Relaxed surfaces of In3AsSe2S (Cm)

Miller indices refer to the conventional cell with roughly a = 13.7 Å, b = 4.1 Å, c = 7.2 Å, beta = 100.0°. A slab's termination, or an adsorbate's site, needn't be the most stable one. Unless it was free, the lattice is the bulk crystal's, which may come from another functional.

A (20-1) slab (3 As, 9 In, 3 S and 6 Se atoms), relaxed in r2SCAN+rVV10 with the first 7 atoms held:
21
Lattice="4.1448 0 0 2.0724 9.0251 0 0 0 29.0772" pbc="T T F"
S 2.072 1.305 12.537
In 4.145 5.746 13.572
Se 2.072 7.338 13.826
In 2.072 2.383 14.689
Se 4.145 3.902 15.419
In 2.072 7.963 16.4
As 2.072 0.52 16.54
S 4.145 7.877 7.425
In 4.145 0.402 8.284
Se 2.072 2.255 8.412
In 4.145 6.94 9.725
Se 2.072 8.28 10.655
In 2.072 3.105 10.878
As 4.145 4.719 11.133
S 2.072 6.284 18.162
In 2.072 1.564 18.89
Se 4.145 3.177 18.915
In 2.072 7.399 20.314
Se 4.145 8.995 20.93
In 4.145 4.592 21.069
As 2.072 5.571 22.24

A (010) slab (6 As, 18 In, 6 S and 12 Se atoms), relaxed in r2SCAN+rVV10 with the first 14 atoms held:
42
Lattice="7.1851 0 0 2.3695 13.483 0 0 0 24.7019" pbc="T T F"
Se 2.203 0.79 11.315
In 2.357 3.395 11.315
As 4.799 4.259 11.315
In 4.943 6.882 11.315
S 7.267 7.507 11.315
In 7.14 9.912 11.315
Se 2.293 11.157 11.315
In 3.758 0.14 13.387
S 6.083 0.766 13.387
In 5.955 3.171 13.387
Se 1.109 4.415 13.387
Se 3.387 7.531 13.387
In 3.542 10.136 13.387
As 5.984 11.001 13.387
S 6.663 7.831 6.272
As 5.007 4.143 6.798
Se 2.405 10.746 6.905
Se 2.178 0.827 7.229
In 7.327 9.807 7.441
In 5.018 6.614 7.521
In 2.74 3.232 7.588
In 5.95 3.217 9.13
In 3.476 10.215 9.147
In 3.745 0.192 9.171
Se 1.128 4.479 9.24
As 5.948 11.02 9.242
S 6.067 0.811 9.323
Se 3.376 7.552 9.293
Se 2.191 0.81 15.409
S 7.252 7.552 15.379
As 4.763 4.278 15.46
In 4.929 6.933 15.531
Se 2.312 11.22 15.462
In 2.292 3.473 15.555
In 7.135 9.959 15.572
In 3.925 9.974 17.114
In 6.203 13.355 17.181
In 6.142 3.066 17.261
Se 3.363 7.568 17.472
Se 1.22 4.005 17.797
As 6.192 10.885 17.904
S 5.478 1.089 18.43

A (20-1) slab (3 As, 9 In, 3 S and 6 Se atoms), relaxed in r2SCAN+rVV10 with the first 9 atoms held:
21
Lattice="4.1448 0 0 2.0724 9.0251 0 0 0 29.4603" pbc="T T F"
Se 2.072 8.15 11.556
In 2.072 3.186 12.537
As 4.145 4.768 12.677
S 2.072 1.305 14.041
In 4.145 5.746 15.076
Se 2.072 7.338 15.33
In 2.072 2.383 16.193
Se 4.145 3.902 16.923
In 2.072 7.963 17.904
As 4.145 0.277 7.056
In 4.145 7.819 7.563
S 4.145 5.671 8.655
In 4.145 0.925 9.591
Se 2.072 2.522 9.994
In 4.145 6.644 10.849
As 2.072 0.539 18.131
S 2.072 5.974 19.346
In 2.072 1.724 20.468
In 2.072 7.359 21.245
Se 4.145 2.921 21.327
Se 4.145 8.473 22.31

A (001) slab (4 As, 12 In, 4 S and 8 Se atoms), relaxed in r2SCAN+rVV10 with the first 10 atoms held:
28
Lattice="7.1517 0 0 2.4021 7.9339 0 0 0 28.4933" pbc="T T F"
Se 3.407 3.299 12.841
Se 4.608 7.266 12.841
In 3.561 1.087 14.247
In 4.762 5.054 14.247
Se 6.043 0.336 14.545
Se 7.244 4.303 14.545
In 6.998 2.212 16.19
In 8.199 6.179 16.19
As 2.342 1.456 16.503
As 3.543 5.423 16.503
Se 8.233 4.064 6.868
Se 2.456 7.871 7.079
In 1.297 1.99 8.251
In 2.431 5.473 8.504
As 4.943 4.945 8.767
In 5.793 0.389 9.161
As 3.366 1.156 9.573
S 7.1 2.045 10.548
In 5.735 6.641 10.51
In 4.801 3.125 10.564
S 8.28 6.259 10.612
In 3.691 3.188 17.935
In 4.732 7.232 17.978
S 6.033 2.736 18.323
S 7.241 6.843 18.332
In 1.99 5.788 19.697
Se 2.191 3.355 20.048
Se 3.596 7.63 20.226

A (310) slab (4 As, 12 In, 4 S and 8 Se atoms), relaxed in r2SCAN+rVV10 with the first 11 atoms held:
28
Lattice="7.1851 0 0 1.1848 9.1707 0 0 0 27.4621" pbc="T T F"
As 4.799 3.131 11.846
In 2.357 2.495 12.432
S 7.267 8.328 12.691
In 4.943 7.869 13.115
Se 1.109 4.651 13.264
In 5.955 3.736 14.108
Se 2.203 0.58 14.198
As 4.799 5.941 14.893
In 2.357 5.305 15.479
S 6.083 1.968 15.738
In 3.758 1.508 16.162
Se 2.486 7.551 7.414
In 7.331 7.534 8.365
As 4.865 0.576 8.547
S 6.707 5.209 8.745
In 3.693 8.884 9.223
Se 1.145 1.791 10.237
In 5 5.245 10.36
In 5.919 0.871 10.925
Se 3.367 7.043 11.183
Se 1.128 7.549 16.179
Se 2.125 3.353 17.208
In 5.941 6.828 17.156
In 2.73 7.948 18.218
As 5.012 9.067 18.253
S 6.029 4.837 18.636
In 3.679 4.711 18.815
Se 2.123 6.268 20.039

A (201) slab (9 As, 27 In, 9 S and 18 Se atoms), relaxed in r2SCAN+rVV10 with the first 24 atoms held:
63
Lattice="10.9452 0 0 2.3543 12.2094 0 0 0 27.8612" pbc="T T F"
As 4.652 1.214 11.677
As 5.437 5.283 11.677
As 6.221 9.353 11.677
Se 8.775 0.419 12.75
Se 9.559 4.488 12.75
Se 10.344 8.558 12.75
In 4.831 3.29 13.25
In 5.616 7.359 13.25
In 6.4 11.429 13.25
Se 2.276 3.782 13.747
Se 3.061 7.852 13.747
Se 3.845 11.922 13.747
In 8.378 2.606 14.232
In 9.162 6.675 14.232
In 9.947 10.745 14.232
S 6.215 3.023 15.203
S 6.999 7.093 15.203
S 7.784 11.162 15.203
In 1.557 1.81 15.325
In 2.342 5.88 15.325
In 3.127 9.95 15.325
As 10.103 2.273 16.184
As 10.887 6.343 16.184
As 11.672 10.413 16.184
As 2.367 12.132 7.464
Se 4.021 3.333 8.145
Se 4.625 11.67 8.239
Se 3.99 7.596 8.278
In 11.908 10.364 8.931
Se 8.817 6.779 9.225
In 12.222 7.656 9.167
Se 7.963 2.689 9.277
Se 9.329 10.913 9.259
In 10.336 1.605 9.356
In 2.926 1.665 9.708
In 3.693 5.362 9.678
In 4.278 9.583 9.94
S 1.423 5.713 10.548
In 8.601 8.814 10.739
In 7.016 0.786 10.829
In 7.874 4.948 10.76
S 0.936 2.215 11.027
S 2.209 10.109 11.102
Se 4.896 9.587 17.136
Se 3.365 1.438 17.301
Se 4.108 5.602 17.356
In 9.371 0.275 17.722
In 10.04 4.419 17.715
In 11.258 8.384 17.75
Se 8.677 8.904 17.876
In 2.659 3.701 18.321
In 4.631 11.64 18.804
In 3.832 7.893 18.905
Se 7.848 4.675 19.043
Se 7.231 0.907 19.063
In 7.411 7.138 19.261
In 8.217 11.02 19.281
S 11.663 4.048 19.647
S 2.374 12.147 19.603
S 1.583 8.114 19.762
As 5.654 8.251 20.823
As 6.123 10.682 20.796
In 9.882 2.122 20.942
